Relaxed surfaces of K13S40Sc24 (R-3m)

Miller indices refer to the conventional cell with roughly a = 7.5 Å, c = 105.4 Å. A slab's termination, or an adsorbate's site, needn't be the most stable one. Unless it was free, the lattice is the bulk crystal's, which may come from another functional.

A (01-15) slab (26 K, 80 S and 48 Sc atoms), relaxed in r2SCAN+rVV10 with the first 57 atoms held:
154
Lattice="7.4908 0 0 3.7454 37.0202 0 0 0 27.8898" pbc="T T F"
Sc 5.629 33.708 12.298
Sc 9.353 33.708 12.298
K 7.491 0.585 12.367
Sc 1.884 4.28 12.369
Sc 5.606 4.28 12.369
K 3.745 8.09 12.394
K 7.491 8.09 12.394
Sc 1.884 11.899 12.42
Sc 5.606 11.899 12.42
K 7.491 15.595 12.422
Sc 3.745 22.831 12.39
Sc 7.491 22.844 12.378
K 5.618 26.6 12.394
K 9.363 26.6 12.394
Sc 3.745 30.356 12.411
Sc 7.491 30.369 12.399
Sc 5.608 19.491 12.491
Sc 9.374 19.491 12.491
S 7.491 34.648 13.725
S 3.745 34.656 13.724
S 3.745 5.337 13.815
S 7.491 5.334 13.808
S 5.617 23.811 13.805
S 9.365 23.811 13.805
S 3.745 12.94 13.867
S 7.491 12.944 13.877
S 5.618 31.549 13.905
S 9.364 31.549 13.905
S 1.88 2.296 14.012
S 5.611 2.296 14.012
S 3.745 20.7 13.984
S 7.491 20.704 13.985
S 1.868 9.9 14.075
S 5.623 9.9 14.075
S 3.745 28.44 14.089
S 7.491 28.436 14.086
S 1.87 17.603 14.171
S 5.621 17.603 14.171
Sc 3.745 32.756 15.417
Sc 7.491 32.764 15.407
Sc 3.745 3.339 15.451
Sc 7.491 3.337 15.465
K 1.873 7.142 15.497
K 5.618 7.142 15.497
Sc 3.745 10.948 15.528
Sc 7.491 10.946 15.542
K 1.876 14.646 15.529
K 5.615 14.646 15.529
Sc 5.605 21.89 15.47
Sc 9.376 21.89 15.47
K 7.491 25.652 15.497
Sc 5.605 29.415 15.523
Sc 9.376 29.415 15.523
K 5.615 36.659 15.464
K 9.366 36.659 15.464
Sc 3.745 18.549 15.576
Sc 7.491 18.541 15.586
S 1.877 4.479 7.787
S 5.613 4.479 7.787
S 1.872 12.079 7.852
S 5.618 12.079 7.852
S 5.615 19.339 7.918
S 9.367 19.339 7.918
S 3.745 32.078 7.9
S 7.491 32.19 7.892
S 7.491 22.648 7.962
S 3.745 22.663 7.97
K 1.871 9.215 8.915
K 5.62 9.215 8.915
K 1.912 1.729 8.979
K 5.579 1.729 8.979
K 3.745 27.696 9.005
Sc 3.745 20.305 9.065
Sc 7.491 20.29 9.057
Sc 3.745 5.073 9.299
Sc 7.491 5.083 9.268
Sc 3.745 12.641 9.345
K 1.943 16.606 9.269
K 5.547 16.606 9.269
Sc 5.63 23.492 9.344
Sc 9.352 23.492 9.344
Sc 7.491 12.641 9.351
Sc 3.745 34.172 9.352
Sc 7.491 34.214 9.389
Sc 5.636 31.493 9.494
Sc 9.345 31.493 9.494
S 5.593 35.562 10.229
S 9.388 35.562 10.229
S 1.87 6.359 10.64
S 5.621 6.359 10.64
S 3.745 24.815 10.629
S 1.882 13.917 10.737
S 5.609 13.917 10.737
S 7.491 24.75 10.677
S 3.745 3.172 10.934
S 7.491 3.178 10.894
S 5.617 21.604 10.945
S 9.365 21.604 10.945
S 5.613 29.382 10.872
S 9.368 29.382 10.872
S 3.745 10.757 10.971
S 7.491 10.759 10.982
S 3.745 18.592 11.072
S 7.491 18.563 11.069
S 3.745 32.44 11.081
S 7.491 32.446 11.078
S 5.625 19.81 16.809
S 9.357 19.81 16.809
S 5.619 33.676 16.752
S 9.363 33.676 16.752
S 1.895 4.477 16.934
S 5.595 4.477 16.934
S 3.745 30.66 16.92
S 7.491 30.657 16.908
S 7.491 8.914 17.033
S 1.877 11.98 17.046
S 5.614 11.98 17.046
S 3.745 22.829 17.049
S 3.745 1.329 17.096
S 7.491 22.878 17.062
S 7.491 1.332 17.163
S 3.745 8.765 17.26
S 5.623 27.523 17.315
S 9.358 27.523 17.315
S 7.491 16.697 17.505
S 3.745 16.628 17.56
Sc 3.745 20.686 18.419
Sc 7.491 20.706 18.418
Sc 1.822 2.568 18.523
Sc 5.669 2.568 18.523
Sc 1.881 18.004 18.462
Sc 5.609 18.004 18.462
K 5.55 24.717 18.54
K 9.432 24.717 18.54
Sc 1.909 9.973 18.592
Sc 5.582 9.973 18.592
Sc 3.745 28.878 18.6
Sc 7.491 28.883 18.596
K 7.491 6.277 18.94
Sc 5.61 32.149 18.863
Sc 9.372 32.149 18.863
K 3.745 13.376 19.114
K 3.745 5.72 19.327
K 7.491 36.336 19.749
S 3.745 33.121 19.935
S 7.491 33.141 19.946
S 7.491 3.369 19.968
S 5.622 20.038 20.002
S 9.36 20.038 20.002
S 5.616 29.745 19.951
S 9.365 29.745 19.951
S 3.745 2.678 20.112
S 7.491 9.423 20.115
S 3.745 10.587 20.122
